Relaxed crystal structures

Li2BaSi (Pmmn), relaxed in HSE06:
{"group": "Pmmn", "origin": 2, "cell": {"a": 4.649, "b": 6.715, "c": 6.277}, "sites": [["Li", "4e", 0.25, 0.4493, 0.9113], ["Ba", "2a", 0.25, 0.25, 0.4041], ["Si", "2b", 0.25, 0.75, 0.1921]]}

Li2CaGe (Pmmn), relaxed in HSE06:
{"group": "Pmmn", "origin": 2, "cell": {"a": 4.615, "b": 5.785, "c": 6.306}, "sites": [["Li", "4e", 0.25, 0.4734, 0.8995], ["Ca", "2a", 0.25, 0.25, 0.43], ["Ge", "2b", 0.25, 0.75, 0.24]]}

Li2CaGe (P63mc), relaxed in HSE06:
{"group": "P6_3mc", "cell": {"a": 4.705, "c": 8.824}, "sites": [["Li", "2a", 0, 0, 0.04], ["Li", "2b", "1/3", "2/3", 0.6619], ["Ca", "2b", "1/3", "2/3", 0.3367], ["Ge", "2b", "1/3", "2/3", -0.0021]]}

Li2SrSn (P63mc), relaxed in HSE06:
{"group": "P6_3mc", "cell": {"a": 4.99, "c": 10.169}, "sites": [["Li", "2a", 0, 0, 0.04], ["Li", "2b", "1/3", "2/3", 0.6319], ["Sr", "2b", "1/3", "2/3", 0.3292], ["Sn", "2b", "1/3", "2/3", 0.0035]]}

Li2CaGe (F-43m), relaxed in r2SCAN:
{"group": "F-43m", "cell": {"a": 6.853}, "sites": [["Li", "4b", 0.5, 0.5, 0.5], ["Li", "4d", 0.75, 0.75, 0.75], ["Ca", "4c", 0.25, 0.25, 0.25], ["Ge", "4a", 0, 0, 0]]}

Li2CaSn (P63mc), relaxed in HSE06:
{"group": "P6_3mc", "cell": {"a": 4.954, "c": 9.261}, "sites": [["Li", "2a", 0, 0, 0.04], ["Li", "2b", "1/3", "2/3", 0.6588], ["Ca", "2b", "1/3", "2/3", 0.3351], ["Sn", "2b", "1/3", "2/3", -0.0045]]}

Li2CaGe (Pnma), relaxed in HSE06:
{"group": "Pnma", "cell": {"a": 8.539, "b": 4.647, "c": 8.553}, "sites": [["Li", "4c", 0.6943, 0.25, 0.7761], ["Li", "4c", 0.9276, 0.25, 0.9918], ["Ca", "4c", 0.5925, 0.25, 0.1425], ["Ge", "4c", 0.2475, 0.25, 0.0367]]}

Li2CaGe (Pnnm), relaxed in HSE06:
{"group": "Pnnm", "cell": {"a": 8.774, "b": 8.111, "c": 4.823}, "sites": [["Li", "4g", 0.2648, 0.5155, 0], ["Li", "4g", 0.4148, 0.1405, 0], ["Ca", "4g", 0.0811, 0.1961, 0], ["Ge", "4g", 0.7409, 0.1488, 0]]}

Na2BaSn (P63mc), relaxed in HSE06:
{"group": "P6_3mc", "cell": {"a": 5.647, "c": 10.337}, "sites": [["Na", "2a", 0, 0, 0.045], ["Na", "2b", "1/3", "2/3", 0.6742], ["Ba", "2b", "1/3", "2/3", 0.3418], ["Sn", "2b", "1/3", "2/3", -0.0025]]}

Li2BaSn (P63mc), relaxed in r2SCAN:
{"group": "P6_3mc", "cell": {"a": 4.986, "c": 11.446}, "sites": [["Li", "2a", 0, 0, 0.03], ["Li", "2b", "1/3", "2/3", 0.5861], ["Ba", "2b", "1/3", "2/3", 0.3124], ["Sn", "2b", "1/3", "2/3", 0.0015]]}

Li2MgGe (P63mc), relaxed in HSE06:
{"group": "P6_3mc", "cell": {"a": 4.487, "c": 8.005}, "sites": [["Li", "2a", 0, 0, 0.04], ["Li", "2b", "1/3", "2/3", 0.6856], ["Mg", "2b", "1/3", "2/3", 0.3548], ["Ge", "2b", "1/3", "2/3", 0.013]]}
